Relaxed crystal structures

Ti2SiS5 (R-3m), relaxed in r2SCAN+rVV10:
{"group": "R-3m", "cell": {"a": 3.386, "c": 46.907}, "sites": [["Ti", "6c", 0, 0, 0.1344], ["Si", "3a", 0, 0, 0], ["S", "3b", 0, 0, 0.5], ["S", "6c", 0, 0, 0.2283], ["S", "6c", 0, 0, 0.3058]]}

Ti2SiS5 (P-1), relaxed in r2SCAN+rVV10:
{"group": "P-1", "cell": {"a": 9.132, "b": 9.84, "c": 6.951, "alpha": 90.02, "beta": 101.04, "gamma": 105.5}, "sites": [["Ti", "2i", 0.2973, 0.6979, 0.4472], ["Ti", "2i", 0.3049, 0.7028, 0.9611], ["Ti", "2i", 0.08, 0.385, 0.6479], ["Ti", "2i", 0.0956, 0.8972, 0.1483], ["Si", "2i", 0.298, 0.0679, 0.7005], ["Si", "2i", 0.2957, 0.3302, 0.1942], ["S", "2i", 0.0951, 0.1514, 0.1581], ["S", "2i", 0.1014, 0.6491, 0.1467], ["S", "2i", 0.3011, 0.4506, 0.9401], ["S", "2i", 0.3026, 0.9496, 0.9562], ["S", "2i", 0.0949, 0.1434, 0.6451], ["S", "2i", 0.1048, 0.6446, 0.6532], ["S", "2i", 0.2994, 0.4489, 0.4539], ["S", "2i", 0.306, 0.9491, 0.4474], ["S", "2i", 0.4978, 0.2519, 0.248], ["S", "2i", 0.4948, 0.2506, 0.7451]]}

Ti2SiS5 (P-1), relaxed in r2SCAN+rVV10:
{"group": "P-1", "cell": {"a": 5.97, "b": 9.084, "c": 6.992, "alpha": 62.21, "beta": 90.77, "gamma": 109.17}, "sites": [["Ti", "2i", 0.207, 0.4143, -0.0007], ["Ti", "2i", 0.6036, 0.2092, -0.0006], ["Si", "2i", 0.9667, 0.9273, 0.1821], ["S", "2i", 0.3015, 0.8974, 0.2563], ["S", "2i", 0.881, 0.1063, 0.2585], ["S", "2i", 0.6729, 0.6871, 0.2602], ["S", "2i", 0.4863, 0.3067, 0.2321], ["S", "2i", 0.0876, 0.508, 0.2327]]}

Ti2SiS5 (P1), relaxed in r2SCAN+rVV10:
{"group": "P1", "cell": {"a": 5.755, "b": 5.92, "c": 54.828, "alpha": 87.18, "beta": 90.31, "gamma": 119.09}, "sites": [["Ti", "1a", 0.6667, 0, 0.024], ["Ti", "1a", -0.0045, 0.6583, 0.024], ["Ti", "1a", 0.3285, 0.3301, 0.024], ["Ti", "1a", 0.6458, -0.0399, 0.0808], ["Ti", "1a", -0.0142, 0.6343, 0.0808], ["Ti", "1a", 0.3116, -0.0718, 0.1295], ["Ti", "1a", 0.6418, 0.6044, 0.1304], ["Ti", "1a", -0.0166, 0.279, 0.1305], ["Ti", "1a", 0.3021, -0.0916, 0.1868], ["Ti", "1a", 0.623, -0.1248, 0.2355], ["Ti", "1a", -0.0513, 0.5416, 0.2352], ["Ti", "1a", 0.285, 0.2186, 0.2347], ["Ti", "1a", 0.2701, 0.1804, 0.291], ["Ti", "1a", 0.2649, -0.1894, 0.3395], ["Ti", "1a", 0.6006, 0.4877, 0.3399], ["Ti", "1a", -0.0744, 0.1549, 0.3402], ["Ti", "1a", 0.2532, -0.2138, 0.3949], ["Ti", "1a", 0.574, -0.2401, 0.446], ["Ti", "1a", -0.0975, 0.4247, 0.4456], ["Ti", "1a", 0.2377, 0.0928, 0.4456], ["S", "1a", 0.0062, 0.0076, -0.0012], ["S", "1a", 0.341, 0.6799, -0.0012], ["S", "1a", 0.675, 0.3444, -0.0013], ["S", "1a", 0.3202, -0.0165, 0.0523], ["S", "1a", 0.6518, 0.645, 0.0522], ["S", "1a", -0.0076, 0.3133, 0.0523], ["S", "1a", -0.0056, -0.0331, 0.1041], ["S", "1a", 0.3152, 0.5974, 0.1035], ["S", "1a", 0.6337, 0.2865, 0.1039], ["S", "1a", 0.6427, -0.0761, 0.1566], ["S", "1a", -0.0231, 0.5915, 0.1568], ["S", "1a", 0.3075, 0.2494, 0.1573], ["S", "1a", -0.0502, -0.1086, 0.2087], ["S", "1a", 0.2961, 0.5544, 0.2085], ["S", "1a", 0.638, 0.2327, 0.2088], ["S", "1a", 0.2766, -0.1338, 0.2613], ["S", "1a", 0.608, 0.5256, 0.2622], ["S", "1a", -0.057, 0.1961, 0.262], ["S", "1a", -0.0744, -0.1715, 0.3135], ["S", "1a", 0.2658, 0.5055, 0.3132], ["S", "1a", 0.6102, 0.1674, 0.3134], ["S", "1a", 0.5954, -0.1962, 0.3668], ["S", "1a", -0.0722, 0.4731, 0.367], ["S", "1a", 0.2607, 0.1347, 0.3661], ["S", "1a", -0.0936, -0.2249, 0.4185], ["S", "1a", 0.249, 0.4386, 0.4185], ["S", "1a", 0.5848, 0.1108, 0.4184], ["S", "1a", 0.2275, -0.2554, 0.471], ["S", "1a", 0.562, 0.4102, 0.4713], ["S", "1a", -0.1031, 0.0799, 0.4714], ["Si", "1a", 0.7542, -0.3302, 0.553], ["Si", "1a", 0.256, -0.3302, 0.553], ["S", "1a", 0.525, -0.2877, 0.524], ["S", "1a", 0.486, -0.3711, 0.5822], ["S", "1a", 0.1567, -0.0274, 0.5571], ["S", "1a", -0.1454, 0.3693, 0.5479], ["Si", "1a", 0.5658, 0.2817, 0.6443], ["Si", "1a", 0.065, 0.2817, 0.6443], ["S", "1a", 0.8388, 0.3314, 0.6152], ["S", "1a", 0.4646, 0.5795, 0.6505], ["S", "1a", 0.1662, 0.984, 0.638], ["S", "1a", -0.208, 0.2318, 0.6733], ["Si", "1a", 0.3676, -0.1221, 0.735], ["Si", "1a", 0.8685, -0.1221, 0.735], ["S", "1a", 0.1414, -0.0724, 0.706], ["S", "1a", 0.0947, -0.1718, 0.7641], ["S", "1a", 0.7673, 0.1756, 0.7413], ["S", "1a", 0.4688, 0.5801, 0.7288], ["Si", "1a", 0.1711, 0.4741, 0.8258], ["Si", "1a", 0.6703, 0.4741, 0.8258], ["S", "1a", 0.4441, 0.5239, 0.7968], ["S", "1a", 0.3973, 0.4244, 0.8549], ["S", "1a", 1.0699, 0.7718, 0.8321], ["S", "1a", 0.7715, 0.1762, 0.8196], ["Si", "1a", 0.9803, 0.0863, 0.9171], ["Si", "1a", 0.482, 0.0863, 0.9171], ["S", "1a", 0.7502, 0.1271, 0.8879], ["S", "1a", 0.7114, 0.044, 0.9461], ["S", "1a", 0.3817, 0.3868, 0.9222], ["S", "1a", 0.0795, 0.7835, 0.9131]]}

Ti2SiS5 (P-1), relaxed in r2SCAN+rVV10:
{"group": "P-1", "cell": {"a": 6.066, "b": 9.269, "c": 6.942, "alpha": 67.87, "beta": 73.13, "gamma": 109.5}, "sites": [["Ti", "2i", 0.1597, 0.3965, 0.0027], ["Ti", "2i", 0.6025, 0.1886, 0.0063], ["Si", "2i", 0.8031, 0.8473, 0.3589], ["S", "2i", 0.1959, 0.8909, 0.266], ["S", "2i", 0.7892, 0.0914, 0.2607], ["S", "2i", 0.5887, 0.6923, 0.2509], ["S", "2i", 0.4036, 0.305, 0.249], ["S", "2i", 0.0175, 0.5059, 0.2436]]}

SiS2 (Pmc21), no spin, relaxed in r2SCAN+rVV10:
{"group": "Pmc2_1", "cell": {"a": 3.356, "b": 6.715, "c": 5.75}, "sites": [["Si", "2a", 0, 0.1482, 0], ["S", "2a", 0, 0.148, 0.3731], ["S", "2b", 0.5, 0.3243, 0.8875]]}

Ti2SiS5 (P-1), relaxed in r2SCAN+rVV10:
{"group": "P-1", "cell": {"a": 5.946, "b": 5.946, "c": 30.307, "alpha": 90.25, "beta": 90.26, "gamma": 119.47}, "sites": [["Ti", "2i", 0.0011, 0.001, 0.1984], ["Ti", "2i", 0.0069, 0.9873, 0.6038], ["Ti", "2i", 0.3226, 0.676, 0.604], ["Ti", "2i", 0.3323, 0.6657, 0.8019], ["Ti", "2i", 0.3343, 0.6676, 0.1978], ["Ti", "2i", 0.3414, 0.6561, 0], ["Si", "2i", 0.0044, 0.0041, 0.9633], ["Si", "2i", 0.3307, 0.6642, 0.4329], ["Si", "2i", 0.3399, 0.6729, 0.3596], ["S", "2i", 0.0005, 0.3514, 0.9482], ["S", "2i", 0.0008, 0.6676, 0.8479], ["S", "2i", 0.0027, 0.6689, 0.2441], ["S", "2i", 0.0084, 0.6752, 0.6572], ["S", "2i", 0.0166, 0.3325, 0.5519], ["S", "2i", 0.313, 0.331, 0.6554], ["S", "2i", 0.3207, 0.9876, 0.5503], ["S", "2i", 0.3314, 0.9979, 0.7558], ["S", "2i", 0.3333, 0.3335, 0.848], ["S", "2i", 0.3327, 0.9997, 0.1521], ["S", "2i", 0.3351, 0.3171, 0.4481], ["S", "2i", 0.3358, 0.02, 0.3444], ["S", "2i", 0.3362, 0.3362, 0.2441], ["S", "2i", 0.3443, 0.3439, 0.0533], ["S", "2i", 0.3515, 0.0004, 0.9483]]}

Ti2SiS5 (C2/m), relaxed in r2SCAN+rVV10:
{"group": "C2/m", "cell": {"a": 12.299, "b": 6.988, "c": 14.669, "beta": 105.29}, "sites": [["Ti", "4i", 0.0393, 0, 0.3102], ["Ti", "4i", 0.2483, 0, 0.504], ["Ti", "8j", 0.2315, 0.2539, 0.6856], ["Si", "4i", 0.1107, 0, 0.049], ["Si", "4i", 0.1923, 0, 0.8523], ["S", "4g", 0, 0.2335, 0], ["S", "4i", 0.1136, 0, 0.5972], ["S", "4i", 0.1614, 0, 0.2033], ["S", "4i", 0.2598, 0, 0.004], ["S", "4i", 0.3379, 0, 0.7997], ["S", "4i", 0.3808, 0, 0.4009], ["S", "8j", 0.0947, 0.239, 0.7925], ["S", "8j", 0.1316, 0.2566, 0.4038]]}
